Relaxed point defects in Pb3Pt2Sn5O20 (Cmmm)

Each is one defect in a periodic cell, named by the atoms that it adds and removes. Nearby atoms may have rearranged, and its site needn't be the most stable one. Unless it was free, the lattice is the bulk crystal's, which may come from another functional.

One Sn vacancy (O80Pb12Pt8Sn19, charge -1, atomic moments summing to 2.6 μB), loosely relaxed in r2SCAN:
119
Lattice="6.7456 -6.7631 0 -6.7456 -6.7631 0 0 0 -16.3154" pbc="T T T"
O 0 -11.374 -16.264
O 0.001 -8.915 -16.264
Sn -3.372 -6.763 -14.664
Sn 3.374 -6.763 -14.664
Sn 0 -3.381 -14.677
O -2.057 -10.144 -14.571
O 2.058 -10.144 -14.57
O -5.431 -6.831 -14.605
O 5.432 -6.832 -14.605
O -1.313 -6.695 -14.605
O 1.314 -6.695 -14.605
O -2.055 -3.382 -14.611
O 2.055 -3.382 -14.612
Sn 0 -10.144 -14.524
O -0.001 -11.64 -13.075
O 0 -8.65 -13.074
O -3.368 -8.114 -13.087
O 3.369 -8.114 -13.087
Pt 0.001 -6.731 -13.091
O -3.376 -5.411 -13.087
O 3.378 -5.412 -13.087
O 0 -4.708 -13.079
Pt -3.362 -3.381 -13.066
Pt 3.361 -3.381 -13.067
O 0.001 -2.055 -13.079
Pt 0 -0.031 -13.092
O -2.038 -10.144 -11.727
O 2.037 -10.144 -11.726
O -5.432 -6.844 -11.593
O 5.432 -6.845 -11.593
O -1.313 -6.681 -11.592
O 1.314 -6.681 -11.592
Sn -3.372 -6.763 -11.483
Sn 3.373 -6.763 -11.483
O -2.077 -3.381 -11.538
Sn 0.001 -3.381 -11.451
O 2.079 -3.382 -11.538
Pb -3.205 -10.144 -9.87
Pb 3.207 -10.144 -9.87
Pb 0 -13.445 -9.831
O -3.286 -8.003 -9.844
O 3.286 -8.003 -9.844
Pb 0 -6.844 -9.831
O -3.46 -5.523 -9.844
O 3.46 -5.522 -9.844
O 0 -4.667 -9.847
O 0 -2.096 -9.846
O 0 -11.428 -9.709
O 0 -8.861 -9.709
Sn 0 -10.144 -8.176
O -2.033 -3.381 -8.219
Sn 0.001 -3.382 -8.193
O 2.034 -3.382 -8.22
O -2.03 -10.144 -8.105
O 2.031 -10.144 -8.105
O -5.372 -6.891 -8.135
O 5.373 -6.892 -8.135
Sn -3.372 -6.763 -8.149
Sn 3.373 -6.763 -8.149
O -1.373 -6.634 -8.135
O 1.373 -6.635 -8.135
Pb 0 -13.524 -6.485
O 0.001 -11.397 -6.462
O 0.001 -8.892 -6.462
O -3.335 -8.012 -6.47
O 3.335 -8.012 -6.471
Pb 0 -6.765 -6.486
O -3.41 -5.514 -6.47
O 3.411 -5.514 -6.47
O 0.001 -4.621 -6.486
Pb -3.324 -3.382 -6.495
Pb 3.324 -3.381 -6.495
O 0.001 -2.143 -6.486
O -2.071 -10.145 -4.765
Sn 0 -10.145 -4.824
O 2.072 -10.145 -4.764
O -5.435 -6.785 -4.752
Sn -3.373 -6.763 -4.832
Sn 3.373 -6.763 -4.832
O 5.436 -6.785 -4.752
O -1.31 -6.742 -4.753
O 1.311 -6.741 -4.753
Sn 0.001 -3.382 -4.84
O -2.06 -3.382 -4.747
O 2.06 -3.382 -4.747
O 0 -11.491 -3.222
Pt -3.366 -10.145 -3.243
Pt 3.367 -10.145 -3.243
O 0.001 -8.799 -3.223
O -3.368 -8.11 -3.239
O 3.369 -8.11 -3.239
Pt 0.001 -6.759 -3.243
O -3.376 -5.416 -3.239
O 3.378 -5.416 -3.239
O 0 -4.724 -3.244
O 0 -2.039 -3.244
Pt 0.001 -0.004 -3.243
O -2.058 -10.144 -1.713
O 2.059 -10.145 -1.713
O -5.431 -6.763 -1.719
Sn -3.372 -6.763 -1.668
O -1.313 -6.764 -1.719
O 1.315 -6.763 -1.719
Sn 3.374 -6.763 -1.668
O 5.432 -6.763 -1.718
O -2.067 -3.381 -1.711
Sn 0 -3.381 -1.668
O 2.067 -3.382 -1.711
Sn 0 -10.145 -1.628
Pb 0.001 -13.507 -0.015
Pb -3.361 -10.144 -0.004
Pb 3.361 -10.144 -0.003
O -3.339 -8.001 0.001
O 3.339 -8.001 0.001
Pb 0.001 -6.782 -0.015
O -3.406 -5.525 0.001
O 3.407 -5.525 0.001
O 0 -4.629 -0.014
O 0 -2.134 -0.014

One interstitial O atom (O81Pb12Pt8Sn20, charge -2), loosely relaxed in r2SCAN:
121
Lattice="6.7456 -6.7631 0 -6.7456 -6.7631 0 0 0 -16.3154" pbc="T T T"
O 0.148 -11.353 -16.313
Pb -3.321 -10.138 -16.296
Pb 3.251 -10.001 -16.26
O -3.412 -7.984 -16.309
Pb 0.142 -6.887 -16.255
Pb 6.673 -6.78 -16.298
O 0.06 -2.164 -16.309
O 1.741 -8.418 -15.515
Sn 0.142 -9.992 -14.721
Sn 3.221 -6.942 -14.737
Sn -3.376 -6.713 -14.666
Sn 0.003 -3.432 -14.664
O -2.033 -10.139 -14.566
O -5.448 -6.755 -14.593
O -1.297 -6.832 -14.577
O 5.404 -6.771 -14.557
O 2.073 -3.389 -14.588
O -2.074 -3.306 -14.576
O 2.118 -10.673 -14.464
O 1.245 -6.211 -14.454
Pt -0.006 -13.498 -13.081
O -0.083 -11.451 -13.097
O 0.122 -8.749 -13.058
O -3.425 -8.119 -13.082
O 3.456 -5.456 -13.106
Pt 3.382 -3.411 -13.082
O 0.055 -2.024 -13.081
O 3.254 -8.156 -13.047
Pt -0.025 -6.692 -13.035
O -3.191 -5.457 -13.004
O -0.192 -4.683 -12.999
Pt -3.352 -3.445 -13.039
O 2.063 -10.284 -11.529
O -2.058 -10.11 -11.545
Sn -0.001 -10.148 -11.516
O -1.321 -6.94 -11.495
Sn -3.368 -6.818 -11.471
O 5.436 -6.794 -11.542
O -5.419 -6.713 -11.549
Sn 3.379 -6.749 -11.519
O 1.312 -6.618 -11.529
O 2.052 -3.43 -11.548
Sn -0.002 -3.322 -11.468
O -2.052 -3.207 -11.5
Pb 0.014 -13.505 -9.844
O -0.011 -11.384 -9.824
Pb 3.368 -10.146 -9.83
O 0.05 -8.902 -9.831
O -3.403 -8.03 -9.789
O 3.333 -7.999 -9.833
Pb 0.013 -6.755 -9.83
O -3.337 -5.53 -9.816
O 3.393 -5.516 -9.825
O -0.029 -4.609 -9.815
Pb 3.368 -3.395 -9.844
O 0.036 -2.109 -9.79
O -2.016 -10.165 -8.16
Sn 0.004 -10.138 -8.166
Sn 3.382 -6.765 -8.167
O 5.402 -6.735 -8.159
O 2.025 -10.13 -8.141
O -5.381 -6.762 -8.147
Sn -3.36 -6.757 -8.145
O 1.361 -6.773 -8.143
O -1.34 -6.739 -8.144
O -2.02 -3.401 -8.145
Sn 0 -3.381 -8.144
O 2.02 -3.376 -8.145
O 0.051 -11.38 -6.49
Pb -3.367 -10.147 -6.474
O -0.055 -8.887 -6.501
O -3.305 -8.012 -6.485
O 3.441 -8.015 -6.502
Pb -6.736 -6.755 -6.475
Pb 0.006 -6.749 -6.462
O -3.405 -5.522 -6.468
O 3.335 -5.521 -6.492
O 0.042 -4.617 -6.468
Pb -3.363 -3.39 -6.462
O -0.058 -2.128 -6.484
O -2.064 -10.237 -4.766
Sn 0.002 -10.121 -4.84
O 2.062 -10.02 -4.773
O -5.407 -6.901 -4.779
O 1.324 -6.883 -4.771
Sn -3.36 -6.783 -4.806
Sn 3.386 -6.779 -4.842
O -1.309 -6.677 -4.751
O 5.451 -6.66 -4.769
O -2.052 -3.472 -4.75
Sn 0 -3.358 -4.806
O 2.049 -3.254 -4.777
O 0.142 -11.476 -3.282
O 3.513 -8.103 -3.258
O 3.249 -5.428 -3.28
Pt 3.374 -10.137 -3.233
O -0.125 -8.804 -3.25
O -3.273 -8.114 -3.211
Pt 0.009 -6.77 -3.23
Pt -6.704 -6.738 -3.248
O -3.473 -5.412 -3.246
O 0.107 -4.731 -3.247
Pt 3.346 -3.4 -3.244
O -0.094 -2.026 -3.212
O -2.106 -10.382 -1.768
O 5.492 -6.489 -1.783
Sn -0.042 -10.167 -1.668
O 2.038 -10.004 -1.747
O 1.346 -6.897 -1.749
O -5.428 -6.816 -1.711
O -1.266 -6.655 -1.702
Sn 3.428 -6.748 -1.674
O -2.098 -3.501 -1.707
O 2.059 -3.329 -1.716
Sn -3.337 -6.724 -1.627
Sn -0.031 -3.418 -1.631
O -0.565 -8.948 -0.116
O 4.027 -7.957 -0.149
O 3.217 -5.564 -0.002
O -3.347 -5.474 -0.006
O -0.029 -4.663 -0.008

One interstitial Pb atom (O80Pb13Pt8Sn20, charge +2), loosely relaxed in r2SCAN:
121
Lattice="6.7456 -6.7631 0 -6.7456 -6.7631 0 0 0 -16.3154" pbc="T T T"
O 0.157 -4.65 -16.309
O -0.136 -2.175 -16.306
O 2.09 -10.251 -14.669
Sn 0.022 -10.206 -14.707
O -5.431 -6.901 -14.653
Sn -3.38 -6.741 -14.714
Sn 3.364 -6.739 -14.704
Sn 0.029 -3.418 -14.686
O -2.047 -10.263 -14.63
O 1.288 -6.905 -14.574
O -1.315 -6.639 -14.631
O 5.439 -6.523 -14.574
O -2.019 -3.72 -14.608
O 2.083 -3.249 -14.615
O 3.576 -8.326 -13.458
Pt -3.38 -3.5 -13.163
O -0.14 -2.001 -13.152
O 0.187 -11.49 -13.078
Pt -3.322 -10.071 -13.139
O -0.129 -8.855 -13.127
O -3.21 -8.092 -13.146
Pt -0.077 -6.861 -13.096
Pt -6.683 -6.731 -13.105
O 3.193 -5.351 -13.06
O -3.514 -5.494 -13.048
O 0.234 -4.762 -12.93
O -2.023 -10.191 -11.592
O 2.094 -9.965 -11.594
O -5.414 -7.051 -11.575
O -1.377 -6.694 -11.581
O 5.62 -6.52 -11.554
O -2.144 -3.291 -11.559
O 2.071 -3.214 -11.586
Sn 0.041 -10.168 -11.499
Pb 3.735 -7.536 -11.472
O 1.185 -7.092 -11.543
Sn -3.405 -6.847 -11.514
Sn 1.877 -5.233 -11.483
Sn -0.145 -3.117 -11.485
O 0.301 -4.67 -10.115
O 3.204 -5.476 -9.926
O 0.212 -11.369 -9.82
O -0.162 -8.98 -9.79
O -3.208 -8.006 -9.792
Pb -0.248 -6.884 -9.764
Pb -6.666 -6.71 -9.789
O -3.51 -5.619 -9.843
Pb -3.454 -3.549 -9.759
O -0.156 -2.115 -9.758
Pb -3.115 -10.085 -9.74
O 3.486 -8.235 -9.46
O 1.299 -6.804 -8.22
O 5.362 -6.563 -8.186
O -1.936 -3.72 -8.195
O 2.065 -3.311 -8.203
Sn 0.049 -10.193 -8.078
O 2.042 -10.153 -8.064
O -5.408 -6.935 -8.111
Sn -3.413 -6.782 -8.081
Sn 3.334 -6.762 -8.087
O -1.406 -6.625 -8.062
Sn 0.054 -3.4 -8.124
O -1.956 -10.342 -8.039
O -0.051 -8.907 -6.471
O -3.283 -8.052 -6.47
O 3.478 -8.03 -6.455
O 0.176 -4.641 -6.47
Pb -3.281 -3.407 -6.45
O -0.119 -2.16 -6.487
O 0.108 -11.431 -6.437
Pb 0.046 -6.775 -6.43
Pb 6.687 -6.785 -6.444
O -3.484 -5.539 -6.45
O 3.231 -5.541 -6.449
Pb 3.345 -3.412 -6.421
Sn 0.03 -10.164 -4.808
O 2.096 -10.059 -4.761
O -5.442 -6.924 -4.758
Sn -3.375 -6.796 -4.811
Sn 3.376 -6.804 -4.792
O -1.303 -6.674 -4.752
Sn 0.022 -3.401 -4.805
O -2.044 -10.283 -4.748
O 1.327 -6.906 -4.725
O 5.424 -6.681 -4.728
O -2.025 -3.538 -4.735
O 2.066 -3.278 -4.723
O 0.126 -11.522 -3.24
O -0.093 -8.818 -3.237
O -3.246 -8.141 -3.24
O 3.492 -8.15 -3.229
Pt 0.004 -6.787 -3.23
O -3.476 -5.445 -3.245
O 3.276 -5.438 -3.233
O 0.124 -4.758 -3.233
Pt -3.357 -3.416 -3.241
Pt 3.395 -3.404 -3.232
O -0.101 -2.057 -3.232
Pt 0.01 -0.028 -3.233
O -2.037 -10.282 -1.729
Sn 0.026 -10.172 -1.676
O 2.085 -10.058 -1.73
O -5.432 -6.916 -1.719
O 1.318 -6.897 -1.721
Sn -3.37 -6.79 -1.677
Sn 3.377 -6.791 -1.672
O -1.305 -6.673 -1.722
O 5.435 -6.678 -1.725
O -2.032 -3.531 -1.734
Sn 0.021 -3.409 -1.663
O 2.075 -3.282 -1.726
O 0.078 -11.419 -0.032
Pb -3.355 -10.145 -0.045
O -0.05 -8.938 -0.004
O -3.259 -8.016 -0.013
O 3.479 -8.01 -0.013
Pb 0.006 -6.797 -0.026
O -3.452 -5.535 -0.044
O 3.264 -5.526 -0.011
Pb -3.321 -3.391 -0.043
Pb -0.019 -0.029 -0.022

One interstitial Pt atom (O80Pb12Pt9Sn20, charge +4), loosely relaxed in r2SCAN:
121
Lattice="6.7456 -6.7631 0 -6.7456 -6.7631 0 0 0 -16.3154" pbc="T T T"
O 0.254 -8.882 -16.011
O 3.124 -8.024 -16.013
Sn -0.206 -10.493 -14.669
Sn 3.584 -6.413 -14.669
O 2.052 -10.406 -14.588
O -2.14 -10.078 -14.627
Pt 1.689 -8.453 -14.631
Sn -3.4 -6.769 -14.645
O -1.334 -6.801 -14.581
O 5.519 -6.825 -14.627
O -5.436 -6.548 -14.593
O 1.325 -6.498 -14.588
O 2.07 -3.594 -14.593
Sn 0.034 -3.369 -14.646
O -2.031 -3.346 -14.584
O 0.211 -8.794 -13.244
O 3.168 -8.117 -13.245
Pt -3.383 -10.103 -13.056
O -3.511 -8.095 -13.082
Pt -0.04 -6.658 -13.051
Pt -3.327 -3.482 -13.054
O 0.141 -2.045 -13.082
Pt 0.016 -0.036 -13.056
O -0.139 -11.545 -12.987
O -3.239 -5.454 -13.032
O 3.518 -5.359 -12.988
O -0.123 -4.687 -13.033
O 2.087 -10.268 -11.568
O -2.018 -9.923 -11.595
O 5.399 -6.978 -11.593
O -1.311 -6.901 -11.568
O 1.298 -6.639 -11.569
O -2.052 -3.233 -11.572
O -5.461 -6.691 -11.533
O 2.097 -3.447 -11.532
Sn 0.037 -10.155 -11.438
Sn -3.392 -6.795 -11.438
Sn 3.347 -6.743 -11.436
Sn 0.027 -3.345 -11.439
O -0.115 -11.4 -9.834
Pb -3.324 -10.129 -9.814
O 0.13 -8.893 -9.846
O -3.456 -8.007 -9.807
O 3.257 -8.006 -9.843
Pb -0.015 -6.755 -9.814
Pb 6.708 -6.769 -9.814
O -3.265 -5.512 -9.839
O 3.501 -5.497 -9.834
O -0.095 -4.624 -9.838
Pb -3.343 -3.381 -9.814
O 0.099 -2.127 -9.81
O 2.037 -10.26 -8.169
Sn 0.023 -10.15 -8.153
O -1.992 -10.015 -8.154
O -1.358 -6.872 -8.154
O 5.38 -6.885 -8.153
Sn 3.366 -6.745 -8.151
O -5.398 -6.641 -8.169
O 1.351 -6.639 -8.169
O 2.041 -3.494 -8.168
O -2 -3.262 -8.155
Sn -3.38 -6.741 -8.145
Sn 0.023 -3.39 -8.145
O -0.09 -11.403 -6.501
Pb -3.368 -10.121 -6.481
Pb 3.382 -10.126 -6.477
O 0.13 -8.9 -6.493
O -3.479 -7.99 -6.482
O 3.258 -7.998 -6.493
Pb 0.006 -6.771 -6.477
O -3.269 -5.495 -6.487
O 3.478 -5.495 -6.499
O -0.09 -4.639 -6.489
O 0.122 -2.144 -6.482
Pb 0.014 -0.013 -6.48
Sn 0.013 -10.162 -4.866
Sn 3.376 -6.737 -4.866
O -2.043 -9.999 -4.768
O -1.295 -6.879 -4.755
O 5.431 -6.9 -4.77
Sn -3.369 -6.732 -4.848
Sn 0.013 -3.404 -4.849
O -2.063 -3.255 -4.754
O 2.075 -10.279 -4.749
O -5.448 -6.618 -4.744
O 1.312 -6.619 -4.748
O 2.091 -3.518 -4.747
O -0.127 -11.5 -3.263
Pt -3.334 -10.132 -3.261
Pt 3.375 -10.117 -3.251
O 0.151 -8.811 -3.257
O -3.502 -8.107 -3.277
O 3.233 -8.09 -3.258
Pt 0.011 -6.784 -3.251
Pt 6.719 -6.769 -3.261
O 3.511 -5.4 -3.262
O 0.14 -2.031 -3.276
O -3.243 -5.395 -3.237
O -0.118 -4.742 -3.24
O -1.349 -6.995 -1.778
O -5.438 -6.612 -1.756
O 2.076 -3.528 -1.758
O -2.014 -3.142 -1.776
Sn 0.04 -10.168 -1.727
O 2.101 -10.192 -1.659
O -2.018 -9.958 -1.689
O 5.4 -6.939 -1.69
Sn -3.404 -6.785 -1.721
O 1.281 -6.706 -1.659
Sn 3.342 -6.734 -1.727
Sn 0.041 -3.357 -1.721
O -0.138 -11.418 -0.102
Pb -6.672 -6.825 -0.058
Pb -0.203 -6.653 -0.067
O 3.515 -5.487 -0.101
Pb -3.164 -3.488 -0.067
Pb 3.307 -3.315 -0.058
O -3.532 -7.975 -0.001
O -3.199 -5.578 -0.028
O -0.164 -4.563 -0.028
O 0.168 -2.164 -0.003

One interstitial Pt atom (O80Pb12Pt9Sn20, charge +2), loosely relaxed in r2SCAN:
121
Lattice="6.7456 -6.7631 0 -6.7456 -6.7631 0 0 0 -16.3154" pbc="T T T"
O -3.211 -7.978 -16.301
O -3.491 -5.505 -16.304
O 0.112 -4.624 -16.307
O -0.168 -2.153 -16.3
Sn -0.007 -10.118 -14.696
Sn 3.377 -6.777 -14.695
Sn -3.365 -6.73 -14.668
Sn -0.01 -3.404 -14.667
O -2.074 -10.292 -14.607
O 2.047 -9.913 -14.583
O 1.322 -6.979 -14.582
O -5.427 -6.949 -14.627
O -1.267 -6.605 -14.552
O 5.442 -6.602 -14.609
O -2.109 -3.528 -14.556
O 2.052 -3.188 -14.623
O 0.198 -11.524 -13.154
O 3.173 -5.375 -13.151
Pt 3.338 -10.085 -13.069
O -0.154 -8.844 -13.054
O -3.226 -8.103 -13.112
O 3.526 -8.055 -13.056
Pt -6.723 -6.776 -13.126
Pt 0.032 -6.814 -13.065
O -3.578 -5.378 -13.081
O 0.201 -4.757 -13.081
Pt 3.348 -3.359 -13.121
O -0.15 -2.032 -13.111
O -1.396 -6.569 -11.694
O -1.979 -3.566 -11.696
O -2.119 -10.381 -11.603
Sn -0.113 -10.313 -11.569
O -5.453 -6.95 -11.57
Sn 3.487 -6.59 -11.57
O 5.491 -6.518 -11.605
O 2.078 -3.186 -11.567
Sn -3.446 -6.798 -11.543
Sn 0.071 -3.339 -11.543
O 1.998 -9.946 -11.421
O 1.373 -6.951 -11.417
Pt 1.684 -8.449 -9.993
O -0.258 -8.896 -9.917
O 3.632 -8.004 -9.916
O 0.042 -11.412 -9.837
Pb -3.354 -10.113 -9.839
O -3.152 -8.002 -9.836
Pb -0.483 -6.558 -9.83
O -3.396 -5.607 -9.825
O 3.331 -5.49 -9.838
O 0.014 -4.526 -9.823
Pb -2.893 -3.578 -9.834
O -0.225 -2.133 -9.838
Pb -0.02 -0.025 -9.84
O 1.963 -9.832 -8.514
O 1.408 -7.067 -8.513
O -5.421 -6.94 -8.18
O 2.042 -3.198 -8.181
O -2.049 -10.282 -8.118
Sn -0.06 -10.249 -8.125
Sn -3.439 -6.819 -8.093
Sn 3.432 -6.651 -8.125
O 5.419 -6.614 -8.119
Sn 0.06 -3.315 -8.093
O -1.426 -6.614 -7.988
O -1.956 -3.51 -7.99
O 0.219 -11.395 -6.472
O -0.034 -8.919 -6.521
O 3.401 -7.977 -6.519
O -3.598 -5.489 -6.491
O 3.148 -5.501 -6.475
O 0.217 -4.641 -6.491
Pb 3.319 -10.114 -6.407
O -3.293 -7.998 -6.427
Pb -6.704 -6.771 -6.421
Pb 0.045 -6.78 -6.405
Pb 3.324 -3.362 -6.422
O -0.084 -2.135 -6.428
O -2.06 -10.297 -4.754
Sn -0.014 -10.129 -4.801
Sn 3.377 -6.761 -4.802
Sn -3.372 -6.728 -4.785
O 5.426 -6.597 -4.754
Sn -0.01 -3.403 -4.785
O 2.04 -9.947 -4.703
O -5.425 -6.908 -4.713
O 1.325 -6.945 -4.701
O -1.318 -6.603 -4.734
O -2.064 -3.528 -4.737
O 2.045 -3.223 -4.713
O 0.143 -11.488 -3.238
Pt -3.372 -10.133 -3.222
Pt 3.376 -10.13 -3.211
O -0.165 -8.793 -3.223
O -3.224 -8.097 -3.22
O 3.531 -8.099 -3.224
Pt -0.01 -6.761 -3.209
Pt 6.738 -6.758 -3.222
O -3.52 -5.397 -3.21
O 3.226 -5.404 -3.238
O 0.142 -4.732 -3.209
O -0.155 -2.032 -3.222
O -2.063 -10.302 -1.713
Sn -0.005 -10.149 -1.659
O 2.055 -9.978 -1.71
O -5.437 -6.915 -1.715
O 1.311 -6.916 -1.709
Sn 3.372 -6.742 -1.66
O -1.308 -6.595 -1.698
O 5.43 -6.591 -1.713
O -2.07 -3.534 -1.701
O 2.059 -3.217 -1.714
Sn -3.369 -6.757 -1.644
Sn -0.011 -3.368 -1.645
O 0.146 -11.374 0.001
Pb -3.373 -10.129 -0.016
Pb 3.351 -10.131 -0.001
O -0.15 -8.895 -0.014
O 3.517 -7.998 -0.016
Pb 0.016 -6.761 0.001
Pb 6.741 -6.765 -0.017
O 3.222 -5.52 0.001

One interstitial Sn atom (O80Pb12Pt8Sn21, charge +4), loosely relaxed in r2SCAN:
121
Lattice="6.7456 -6.7631 0 -6.7456 -6.7631 0 0 0 -16.3154" pbc="T T T"
O 0.226 -8.93 -16.054
O 3.147 -7.977 -16.054
Sn -0.224 -10.558 -14.683
Sn 1.687 -8.454 -14.652
Sn 3.595 -6.349 -14.683
O 2.052 -10.425 -14.609
O -2.147 -10.116 -14.629
Sn -3.411 -6.759 -14.648
O -1.339 -6.807 -14.588
O 5.519 -6.79 -14.63
O -5.446 -6.548 -14.604
O 1.32 -6.483 -14.609
O 2.072 -3.596 -14.604
Sn 0.038 -3.385 -14.648
O -2.034 -3.338 -14.588
O 0.198 -8.811 -13.228
O 3.175 -8.098 -13.229
Pt -3.392 -10.101 -13.056
O -3.508 -8.092 -13.092
Pt -0.044 -6.672 -13.055
Pt -3.33 -3.473 -13.056
O 0.135 -2.053 -13.093
Pt 0.018 -0.043 -13.056
O -0.141 -11.555 -12.975
O -3.238 -5.45 -13.035
O 3.513 -5.352 -12.976
O -0.135 -4.695 -13.035
O 2.078 -10.27 -11.574
O -2.036 -9.927 -11.59
O 5.409 -6.982 -11.59
O -1.313 -6.903 -11.57
O 1.295 -6.639 -11.575
O -2.06 -3.242 -11.571
O -5.458 -6.714 -11.538
O 2.085 -3.431 -11.537
Sn 0.02 -10.132 -11.447
Sn -3.392 -6.803 -11.442
Sn 3.353 -6.776 -11.448
Sn 0.019 -3.342 -11.442
O -0.118 -11.393 -9.847
Pb -3.337 -10.145 -9.816
O 0.122 -8.887 -9.844
O -3.459 -8.018 -9.812
O 3.25 -8.02 -9.844
Pb -0.015 -6.751 -9.816
Pb 6.71 -6.763 -9.816
O -3.272 -5.52 -9.844
O 3.49 -5.515 -9.847
O -0.101 -4.624 -9.844
Pb -3.358 -3.393 -9.816
O 0.085 -2.127 -9.812
O 2.023 -10.265 -8.172
Sn 0.009 -10.154 -8.155
O -2.004 -10.023 -8.158
O -1.36 -6.876 -8.16
O 5.376 -6.885 -8.158
Sn -3.383 -6.753 -8.15
Sn 3.363 -6.754 -8.155
O -5.401 -6.643 -8.172
O 1.349 -6.642 -8.171
O 2.028 -3.502 -8.172
Sn 0.01 -3.391 -8.151
O -2.013 -3.267 -8.16
O -0.1 -11.406 -6.503
Pb -3.379 -10.129 -6.485
Pb 3.368 -10.129 -6.483
O 0.123 -8.906 -6.493
O -3.487 -7.998 -6.487
O 3.25 -8 -6.493
Pb 0.004 -6.777 -6.483
O -3.273 -5.5 -6.497
O 3.473 -5.501 -6.503
O -0.1 -4.643 -6.497
O 0.115 -2.146 -6.488
Pb 0.006 -0.015 -6.485
Sn 0.002 -10.17 -4.863
Sn -3.374 -6.736 -4.859
Sn 3.37 -6.737 -4.862
Sn 0.002 -3.407 -4.86
O 2.065 -10.29 -4.753
O -2.053 -10.01 -4.771
O -1.3 -6.89 -4.764
O 5.426 -6.897 -4.772
O -5.453 -6.609 -4.751
O 1.307 -6.616 -4.752
O 2.08 -3.534 -4.751
O -2.073 -3.254 -4.764
O -0.129 -11.495 -3.253
Pt -3.344 -10.14 -3.264
Pt 3.368 -10.12 -3.262
O 0.15 -8.81 -3.26
O -3.512 -8.114 -3.291
O 3.222 -8.096 -3.26
Pt 0.005 -6.786 -3.26
Pt 6.717 -6.766 -3.265
O 3.501 -5.411 -3.253
O 0.139 -2.03 -3.291
O -3.244 -5.399 -3.247
O -0.129 -4.744 -3.248
O -1.364 -7.008 -1.8
O -5.441 -6.616 -1.762
O 2.068 -3.528 -1.762
O -2.01 -3.134 -1.8
O 2.109 -10.2 -1.657
Sn 0.037 -10.149 -1.714
O -2.025 -9.947 -1.702
O 5.398 -6.959 -1.702
Sn -3.415 -6.789 -1.736
Sn 3.335 -6.758 -1.714
O 1.264 -6.706 -1.657
Sn 0.041 -3.355 -1.736
O -0.154 -11.45 -0.125
Pb -3.438 -10.062 -0.072
Pb -0.245 -6.645 -0.088
O 3.522 -5.456 -0.124
Pb -3.128 -3.499 -0.088
Pb 0.064 -0.083 -0.072
O -3.542 -7.968 -0.005
O -3.171 -5.585 -0.039
O -0.202 -4.559 -0.04
O 0.168 -2.176 -0.005

One interstitial Sn atom (O80Pb12Pt8Sn21, charge +3, atomic moments summing to 0.9 μB), loosely relaxed in r2SCAN:
121
Lattice="6.7456 -6.7631 0 -6.7456 -6.7631 0 0 0 -16.3154" pbc="T T T"
O 0.224 -8.954 -16.051
O 3.148 -7.954 -16.051
Sn -0.217 -10.573 -14.683
Sn 1.686 -8.454 -14.66
Sn 3.589 -6.333 -14.683
O 2.039 -10.426 -14.582
O -2.143 -10.119 -14.62
Sn -3.413 -6.758 -14.64
O -1.35 -6.815 -14.563
O 5.514 -6.789 -14.62
O -5.446 -6.538 -14.594
O 1.332 -6.482 -14.581
O 2.071 -3.606 -14.594
Sn 0.038 -3.386 -14.64
O -2.024 -3.33 -14.563
O 0.2 -8.799 -13.215
O 3.172 -8.11 -13.215
Pt -3.39 -10.103 -13.05
O -3.518 -8.097 -13.086
O 0.144 -2.048 -13.086
O -0.149 -11.557 -12.964
Pt -0.042 -6.675 -13.045
O -3.242 -5.449 -13.022
O 3.52 -5.351 -12.964
O -0.133 -4.696 -13.023
Pt -3.332 -3.47 -13.045
Pt 0.017 -0.041 -13.05
O 2.074 -10.272 -11.565
O -2.036 -9.921 -11.584
O 5.407 -6.988 -11.585
O -1.317 -6.905 -11.562
O 1.298 -6.636 -11.565
O -2.057 -3.241 -11.562
Sn 0.02 -10.122 -11.453
Sn 3.352 -6.787 -11.453
O -5.456 -6.712 -11.532
O 2.082 -3.433 -11.533
Sn -3.392 -6.804 -11.441
Sn 0.018 -3.341 -11.442
O -0.118 -11.388 -9.848
Pb -3.336 -10.149 -9.82
O 0.119 -8.885 -9.841
O -3.46 -8.02 -9.809
O 3.252 -8.023 -9.84
Pb 6.708 -6.759 -9.82
Pb -0.014 -6.749 -9.816
O -3.274 -5.523 -9.84
O 3.49 -5.52 -9.849
O -0.1 -4.622 -9.839
Pb -3.359 -3.396 -9.816
O 0.086 -2.125 -9.809
O 2.022 -10.264 -8.17
Sn 0.009 -10.152 -8.157
O -2.004 -10.024 -8.159
O -1.361 -6.874 -8.159
O 5.377 -6.883 -8.158
Sn -3.383 -6.755 -8.151
Sn 3.364 -6.755 -8.158
O -5.401 -6.642 -8.173
O 1.351 -6.644 -8.17
O 2.029 -3.503 -8.173
Sn 0.01 -3.389 -8.151
O -2.012 -3.27 -8.16
O -0.1 -11.405 -6.506
Pb -3.38 -10.13 -6.487
Pb 3.37 -10.13 -6.484
O 0.119 -8.905 -6.497
O -3.487 -7.999 -6.49
O 3.255 -8.001 -6.497
Pb 0.004 -6.776 -6.484
O -3.275 -5.501 -6.5
O 3.474 -5.501 -6.507
O -0.097 -4.642 -6.5
O 0.115 -2.145 -6.491
Pb 0.008 -0.013 -6.487
Sn 0.001 -10.168 -4.864
Sn -3.375 -6.735 -4.86
Sn 3.372 -6.737 -4.865
Sn 0.003 -3.407 -4.861
O 2.061 -10.288 -4.76
O -2.053 -10.01 -4.778
O -1.303 -6.884 -4.772
O 5.426 -6.897 -4.779
O -5.451 -6.611 -4.756
O 1.312 -6.619 -4.76
O 2.079 -3.532 -4.757
O -2.07 -3.26 -4.771
O -0.131 -11.497 -3.261
Pt -3.343 -10.14 -3.269
Pt 3.366 -10.121 -3.267
O 0.147 -8.808 -3.271
O -3.515 -8.115 -3.298
O 3.226 -8.098 -3.273
Pt 0.006 -6.785 -3.268
Pt 6.716 -6.766 -3.269
O -3.251 -5.398 -3.255
O 3.504 -5.41 -3.261
O -0.122 -4.744 -3.256
O 0.143 -2.028 -3.298
O -1.37 -7.005 -1.821
O -5.441 -6.62 -1.769
O 2.068 -3.523 -1.77
O -2.002 -3.137 -1.821
O 2.101 -10.201 -1.677
Sn 0.039 -10.148 -1.717
O -2.021 -9.945 -1.712
O 5.394 -6.96 -1.713
Sn -3.417 -6.79 -1.739
Sn 3.333 -6.759 -1.718
O 1.272 -6.703 -1.677
Sn 0.044 -3.355 -1.739
O -0.155 -11.462 -0.132
Pb -3.433 -10.061 -0.072
Pb -0.256 -6.648 -0.088
O 3.525 -5.446 -0.132
Pb -3.118 -3.496 -0.089
Pb 0.059 -0.084 -0.072
O -3.545 -7.97 -0.003
O -3.171 -5.595 -0.04
O -0.202 -4.55 -0.04
O 0.172 -2.174 -0.003
